Relaxed surfaces of Ba3TiTa4O15 (Pc)

Miller indices refer to the conventional cell with roughly a = 4.0 Å, b = 12.8 Å, c = 12.7 Å, beta = 90.0°. A slab's termination, or an adsorbate's site, needn't be the most stable one. Unless it was free, the lattice is the bulk crystal's, which may come from another functional.

A (010) slab (12 Ba, 60 O, 16 Ta and 4 Ti atoms), relaxed in r2SCAN with the first 34 atoms held:
92
Lattice="7.9585 0 0 -0.0313 12.5581 0 0 0 28.4186" pbc="T T F"
O 1.91 6.104 12.307
O 5.889 6.104 12.307
O 1.915 2.176 12.425
O 5.894 2.176 12.425
Ta 2.028 4.096 12.406
O 3.923 4.149 12.393
Ta 6.007 4.096 12.406
O 7.903 4.149 12.393
Ba 3.93 10.478 12.379
Ba 7.91 10.478 12.379
O 1.904 12.233 13.334
O 5.883 12.233 13.334
Ta 1.971 7.707 13.355
Ta 5.95 7.707 13.355
O 3.907 7.836 13.379
O 7.886 7.836 13.379
O 1.912 9.581 14.16
O 5.891 9.581 14.16
Ba 3.973 1.751 14.313
Ba 7.952 1.751 14.313
O 1.912 4.017 14.365
O 5.891 4.017 14.365
O 3.899 11.413 15.048
O 7.879 11.413 15.048
O 1.921 6.854 15.12
O 5.9 6.854 15.12
Ta 1.943 11.322 15.092
Ta 5.922 11.322 15.092
O 1.937 0.575 16.006
O 5.916 0.575 16.006
Ta 1.958 5.043 16.034
Ta 5.938 5.043 16.034
O 3.915 5.134 16.078
O 7.894 5.134 16.078
O 5.178 3.251 7.581
O 2.579 3.365 7.563
O 1.899 10.472 8.099
O 5.939 10.474 8.098
O 7.879 2.804 8.43
Ba 3.924 12.021 8.517
Ba 7.909 12.041 8.708
Ta 6.084 2.944 9.021
Ta 1.719 2.974 9.009
O 1.919 7.588 9.038
O 5.921 7.587 9.039
O 2.15 1.24 9.565
O 5.703 1.212 9.602
Ta 1.933 9.343 9.576
Ta 5.906 9.345 9.576
O 3.915 9.476 9.809
O 7.895 9.474 9.844
Ba 3.932 6.428 10.236
O 1.95 4.315 10.345
O 5.864 4.305 10.343
Ba 7.91 6.58 10.41
O 1.91 11.325 10.674
O 5.881 11.304 10.678
O 7.841 0.524 11.381
Ti 2.123 0.446 11.467
Ti 6.036 0.433 11.468
O 3.896 0.469 11.573
O 1.91 8.663 11.609
O 5.915 8.659 11.61
Ba 3.937 8.093 16.438
Ba 7.914 8.118 16.408
O 1.962 10.096 16.716
O 5.861 10.099 16.717
O 1.921 3.462 17.062
O 5.907 3.468 17.068
O 1.702 6.375 17.648
O 7.896 1.604 17.722
O 6.123 6.4 17.651
O 3.917 1.668 17.751
Ta 1.911 1.499 17.959
Ta 5.881 1.501 17.962
O 7.899 10.524 18.415
O 3.91 10.213 18.601
Ta 2.032 10.46 18.571
Ta 6.037 10.482 18.565
O 1.974 12.311 18.857
O 5.792 12.317 18.867
Ba 7.891 4.128 19.148
O 3.906 6.909 19.14
Ti 2.105 6.997 19.343
Ti 5.707 7.004 19.35
O 1.896 2.436 19.532
O 5.934 2.439 19.534
O 1.643 8.819 19.498
O 6.127 8.83 19.539
Ba 3.912 3.973 19.616
O 1.69 5.709 20.386
O 6.122 5.708 20.383

A (010) slab (6 Ba, 30 O, 8 Ta and 2 Ti atoms), relaxed in r2SCAN with the first 18 atoms held:
46
Lattice="3.9792 0 0 -0.0313 12.5581 0 0 0 29.3054" pbc="T T F"
O 1.929 2.394 12.357
O 3.855 6.75 12.46
Ti 2.081 6.818 12.498
O 1.913 5.013 13.299
O 1.907 10.498 13.474
Ba 3.946 12.467 13.818
O 3.92 3.179 14.119
Ta 1.954 3.165 14.192
O 1.922 7.684 14.262
O 1.938 1.405 15.044
Ta 1.938 9.444 15.113
O 3.904 9.458 15.186
Ba 3.962 6.188 15.488
O 1.923 4.219 15.831
O 1.897 11.292 16.006
Ti 2.096 0.539 16.808
O 3.87 0.471 16.845
O 1.913 8.673 16.949
O 1.925 6.789 8.052
O 3.918 4.915 8.718
Ta 1.934 5.174 8.867
Ba 3.914 8.278 9.374
O 1.911 10.066 9.49
O 1.92 3.137 9.602
O 3.917 1.469 10.532
O 1.934 5.78 10.604
Ta 1.959 1.544 10.692
Ta 1.922 10.323 11.31
O 1.881 12.341 11.411
Ba 3.94 4.234 11.519
O 1.876 8.359 11.475
O 3.889 10.375 11.467
O 1.892 2.08 17.83
O 3.904 4.096 17.839
Ba 3.924 10.513 17.786
O 1.897 6.062 17.895
Ta 1.937 4.044 17.995
Ta 1.944 7.823 18.613
O 1.919 12.059 18.702
O 3.901 7.748 18.774
O 1.904 9.416 19.703
O 1.926 3.787 19.816
Ba 3.929 1.999 19.931
Ta 1.919 11.453 20.438
O 3.902 11.194 20.588
O 1.941 0.51 21.253

A (100) slab (18 Ba, 90 O, 24 Ta and 6 Ti atoms), relaxed in r2SCAN with the first 46 atoms held:
138
Lattice="12.5581 0 0 0 12.6186 0 0 0 25.8153" pbc="T T F"
O 1.4 0.391 11.9
Ta 9.439 0.461 11.921
O 4.214 1.178 11.892
O 11.287 1.354 11.884
O 8.668 2.296 11.894
O 6.099 3.053 11.883
O 2.171 3.171 11.879
Ta 7.702 4.101 11.949
O 12.228 4.08 11.893
O 9.577 4.907 11.894
O 4.013 5.111 11.881
Ta 11.317 5.838 11.93
O 6.849 5.866 11.897
O 0.57 6.753 11.897
Ta 5.038 6.781 11.93
O 10.292 7.508 11.881
O 3.298 7.712 11.894
Ta 1.423 8.517 11.949
O 5.949 8.539 11.893
O 8.45 9.448 11.879
O 12.378 9.566 11.883
O 2.389 10.323 11.894
O 5.008 11.265 11.884
O 10.493 11.44 11.892
Ta 3.16 12.158 11.921
O 7.679 12.228 11.9
Ta 4.091 3.152 11.996
Ta 10.37 9.466 11.996
Ti 0.534 2.155 12.056
Ti 6.813 10.464 12.056
O 0.461 2.192 13.83
O 6.74 10.426 13.83
O 9.448 0.533 13.886
Ba 6.178 0.835 13.936
O 4.139 3.14 13.892
Ba 10.468 3.125 13.915
O 7.826 4.126 13.885
Ba 1.741 5.06 13.936
O 11.403 5.794 13.886
O 5.124 6.825 13.886
Ba 8.021 7.559 13.936
O 1.547 8.493 13.885
Ba 4.189 9.494 13.915
O 10.418 9.479 13.892
Ba 12.457 11.784 13.936
O 3.169 12.085 13.886
O 4.127 1.206 7.612
O 4.161 5.052 7.561
O 10.44 7.566 7.561
O 10.406 11.412 7.612
O 2.2 3.123 7.692
O 6.092 3.142 7.656
O 6.772 5.776 7.747
O 0.492 6.842 7.747
O 8.479 9.495 7.692
O 12.371 9.476 7.656
O 1.508 0.46 7.774
O 11.302 1.34 7.847
O 8.667 2.28 7.754
O 12.189 4.144 7.826
O 9.518 4.967 7.75
O 3.239 7.652 7.75
O 5.91 8.474 7.826
O 2.388 10.339 7.754
O 5.023 11.279 7.847
O 7.787 12.159 7.774
Ta 9.505 0.499 7.982
Ti 0.583 2.136 8.026
Ta 4.114 3.148 7.98
Ta 7.746 4.091 8.009
Ta 11.328 5.831 7.985
Ta 5.049 6.788 7.985
Ta 1.467 8.527 8.009
Ta 10.393 9.471 7.98
Ti 6.862 10.483 8.026
Ta 3.226 12.12 7.982
O 9.48 0.511 9.818
O 0.518 2.216 9.756
O 4.135 3.156 9.799
O 7.812 4.079 9.824
O 11.339 5.845 9.819
O 5.06 6.774 9.819
O 1.533 8.539 9.824
O 10.414 9.463 9.799
O 6.797 10.403 9.756
O 3.201 12.108 9.818
Ba 6.218 0.798 9.85
Ba 10.516 3.123 9.907
Ba 1.749 4.994 9.858
Ba 8.028 7.624 9.858
Ba 4.237 9.495 9.907
Ba 12.497 11.82 9.85
O 4.227 1.153 15.805
O 12.276 4.06 15.767
O 5.997 8.559 15.767
O 10.506 11.466 15.805
O 11.325 1.379 15.858
O 8.719 2.305 15.935
O 6.115 3.019 15.897
O 2.174 3.181 15.893
O 9.61 4.859 15.905
O 6.889 5.909 15.914
O 0.61 6.709 15.914
O 3.331 7.76 15.905
O 8.453 9.437 15.893
O 12.394 9.599 15.897
O 2.44 10.314 15.935
O 5.045 11.24 15.858
O 1.363 0.361 16.039
O 4.041 5.116 16.007
O 10.32 7.502 16.007
O 7.642 12.257 16.039
Ta 9.393 0.467 16.055
Ti 0.458 2.209 16.114
Ta 4.102 3.136 16.099
Ta 7.695 4.118 16.087
Ta 11.315 5.812 16.058
Ta 5.036 6.806 16.058
Ta 1.416 8.501 16.087
Ta 10.381 9.483 16.099
Ti 6.737 10.409 16.114
Ta 3.114 12.152 16.055
Ba 5.831 0.765 17.837
Ba 1.605 4.897 17.823
Ba 7.884 7.721 17.823
Ba 12.11 11.854 17.837
O 9.734 0.533 17.882
O 0.344 2.403 17.868
O 4.147 2.957 17.902
O 7.883 4.132 17.896
O 11.537 5.54 17.873
O 5.258 7.079 17.873
O 1.604 8.487 17.896
O 10.426 9.662 17.902
O 6.623 10.216 17.868
O 3.455 12.085 17.882
Ba 10.331 3.144 18.059
Ba 4.052 9.475 18.059

A (011) slab (12 Ba, 60 O, 16 Ta and 4 Ti atoms), relaxed in r2SCAN with the first 52 atoms held:
92
Lattice="3.9792 0 0 -0.0313 17.8027 0 0 0 33.5607" pbc="T T F"
Ta 2.043 0.694 12.258
O 3.939 0.723 12.305
O 1.937 4.563 12.299
Ta 2.028 9.599 12.255
O 3.923 9.645 12.284
O 1.922 14.642 12.299
O 1.912 8.155 13.581
O 1.91 11.086 13.609
O 1.907 17.185 13.738
O 1.925 2.041 13.752
Ta 1.986 3.914 14.149
Ta 1.938 15.279 14.147
O 3.922 4.023 14.223
O 3.904 15.238 14.208
O 1.927 5.807 14.909
O 1.913 13.434 14.895
Ba 3.978 0.528 15.376
Ta 1.958 7.695 15.486
Ta 1.971 11.474 15.484
O 3.915 7.728 15.582
O 3.907 11.548 15.593
O 1.929 3.316 16.107
O 1.921 9.621 16.124
O 1.897 15.95 16.087
Ba 3.946 5.177 16.801
Ba 3.93 14.12 16.759
O 1.938 0.714 17.301
O 1.919 7.092 17.372
O 1.912 12.225 17.381
Ta 1.954 2.559 17.948
O 3.92 2.62 17.907
O 3.839 16.581 17.91
Ti 2.065 16.656 17.932
Ba 3.957 9.251 18.153
O 1.913 4.495 18.628
O 1.904 14.682 18.677
Ti 2.081 6.337 19.342
O 3.855 6.315 19.268
Ta 1.943 12.793 19.272
O 3.899 12.888 19.305
O 1.897 10.886 19.722
O 1.9 8.212 19.786
O 1.884 17.09 19.809
O 1.923 2.141 19.851
Ba 3.942 15.452 20.84
Ba 3.962 3.773 21.005
Ta 2.028 0.655 21.156
O 3.923 0.701 21.185
O 1.922 5.698 21.2
Ta 2.012 9.553 21.16
O 3.908 9.581 21.206
O 1.906 13.422 21.201
O 1.893 12.333 7.694
Ba 3.881 13.919 7.845
O 1.867 9.323 8.234
O 1.936 2.954 8.61
O 1.88 15.39 8.637
O 3.841 7.496 8.997
Ta 1.84 11.006 8.974
Ti 2.132 7.64 9.146
O 3.878 11.333 9.202
Ba 3.944 1.313 9.349
O 1.876 5.818 9.761
Ta 1.942 3.968 10.159
O 3.912 3.91 10.362
O 3.826 14.77 10.386
Ti 2.085 15.427 10.4
O 1.993 17.242 10.725
O 1.955 8.236 10.897
O 1.916 2.093 10.998
O 1.913 11.15 10.973
Ba -0.003 6.422 11.9
Ba 3.928 12.697 12.201
O 1.887 10.962 22.458
O 1.92 16.913 22.466
O 1.915 2.144 22.567
O 1.885 8.316 22.857
O 3.898 5.995 23.028
Ta 1.862 6.483 22.986
O 3.885 12.853 23.114
Ta 1.921 12.841 23.203
Ba 3.91 10.298 24.13
O 1.855 14.596 24.104
Ta 2.021 16.435 24.251
O 3.881 2.386 24.372
Ta 1.827 2.054 24.532
O 3.883 16.451 24.465
O 1.913 6.191 24.831
O 1.909 11.802 24.781
O 1.87 0.347 25.256
Ba 3.891 4.863 25.74
O 1.903 3.334 25.869

A (101) slab (18 Ba, 90 O, 24 Ta and 6 Ti atoms), relaxed in r2SCAN with the first 70 atoms held:
138
Lattice="12.6186 0 0 0 13.1829 0 0 0 29.93" pbc="T T F"
Ba 0.835 7.283 12.105
O 10.426 6.715 12.173
O 6.753 0.042 12.259
Ti 2.155 0.124 12.4
O 0.391 12.434 12.512
O 4.126 5.696 12.553
Ta 8.517 12.427 12.565
Ba 7.559 5.526 12.661
O 3.171 11.693 12.725
O 10.323 11.49 12.804
O 0.533 4.151 13.044
O 7.712 10.623 13.079
Ta 12.158 10.763 13.063
O 9.479 3.228 13.343
O 5.111 9.938 13.282
Ba 3.125 3.187 13.38
O 1.178 9.749 13.354
Ta 3.152 9.898 13.416
O 5.794 2.286 13.635
Ta 6.781 8.975 13.639
O 11.265 8.99 13.586
O 3.053 7.949 13.915
O 8.539 8.095 13.879
Ba 11.784 1.297 14
O 2.192 0.729 14.069
O 5.866 7.238 14.154
Ti 10.464 7.321 14.295
O 12.228 6.448 14.408
O 8.493 12.893 14.449
Ta 4.101 6.441 14.461
O 9.448 5.706 14.62
Ba 5.06 12.723 14.556
O 2.296 5.503 14.7
O 12.085 11.347 14.94
O 4.907 4.637 14.974
Ta 0.461 4.777 14.958
O 11.44 3.763 15.249
O 7.508 3.952 15.178
O 3.14 10.425 15.238
Ta 9.466 3.912 15.311
Ba 9.494 10.384 15.275
O 1.354 3.004 15.481
Ta 5.838 2.988 15.534
O 6.825 9.483 15.53
O 9.566 1.963 15.81
O 4.08 2.109 15.774
Ba 0.835 8.494 15.895
O 6.753 1.252 16.049
O 10.426 7.926 15.964
Ti 2.155 1.334 16.19
O 0.391 0.462 16.303
O 4.126 6.907 16.344
Ta 8.517 0.454 16.356
Ba 7.559 6.737 16.451
O 3.171 12.903 16.516
O 10.323 12.7 16.595
O 0.533 5.361 16.835
O 7.712 11.834 16.87
Ta 12.158 11.973 16.853
O 9.479 4.438 17.133
O 1.178 10.96 17.145
O 5.111 11.148 17.073
Ba 3.125 4.398 17.17
Ta 3.152 11.109 17.207
O 5.794 3.497 17.425
Ta 6.781 10.185 17.429
O 11.265 10.201 17.377
O 3.053 9.16 17.705
O 8.539 9.305 17.669
Ba 11.784 2.508 17.791
O 2.609 13.013 7.64
O 0.425 11.166 8.683
O 10.605 9.931 8.783
Ti 2.196 11.783 8.75
O 1.409 8.578 8.992
O 3.492 10.432 8.959
O 5.006 8.206 9.065
Ba 3.129 1.807 9.163
Ta 12.236 9.505 9.349
O 0.552 2.561 9.364
Ta 3.21 8.606 9.623
O 5.592 0.849 9.941
O 8.448 7.075 9.931
O 11.514 7.666 9.928
O 7.194 9.656 9.878
O 3.055 6.651 10.043
Ta 6.737 7.875 9.987
Ba 12.102 0.201 10.08
O 5.774 5.975 10.3
O 2.19 12.772 10.283
Ti 10.592 6.113 10.548
O 12.119 5.089 10.612
Ba 5.235 11.484 10.627
O 9.463 4.456 10.746
O 2.329 4.184 10.786
Ta 4.119 5.25 10.782
O 4.855 3.408 10.937
Ta 0.521 3.44 10.976
Ba 9.505 9.179 11.193
O 12.153 10.088 11.152
O 11.309 2.421 11.341
O 7.536 2.579 11.338
O 3.14 9.117 11.404
Ta 5.744 1.732 11.54
O 9.403 0.586 11.582
Ta 9.426 2.783 11.567
O 1.245 1.753 11.808
O 6.689 8.061 11.866
O 3.992 0.965 12.057
O 2.115 1.973 17.848
O 5.918 8.387 17.869
Ti 10.318 8.711 18.14
O 8.605 1.024 18.248
O 12.331 7.916 18.319
O 9.562 6.925 18.434
Ta 4.184 7.712 18.396
Ta 0.367 6.223 18.509
O 5.053 5.873 18.714
O 12.049 12.411 18.71
Ba 4.255 0.839 18.814
O 2.172 6.473 18.853
O 3.002 11.691 18.984
Ta 5.816 4.187 19.156
O 7.627 5.082 19.312
O 6.963 10.535 19.268
Ba 9.408 11.741 19.307
O 11.755 5.123 19.368
Ta 9.572 5.306 19.441
Ba 0.771 10.379 19.589
O 4.263 3.416 19.701
O 9.849 3.265 19.795
O 10.279 9.326 19.775
Ta 8.498 1.972 19.871
O 6.752 2.591 20.093
O 4.454 8.161 20.099
Ba 7.394 8.121 20.167
O 8.911 0.648 20.987
O 9.45 6.064 21.024
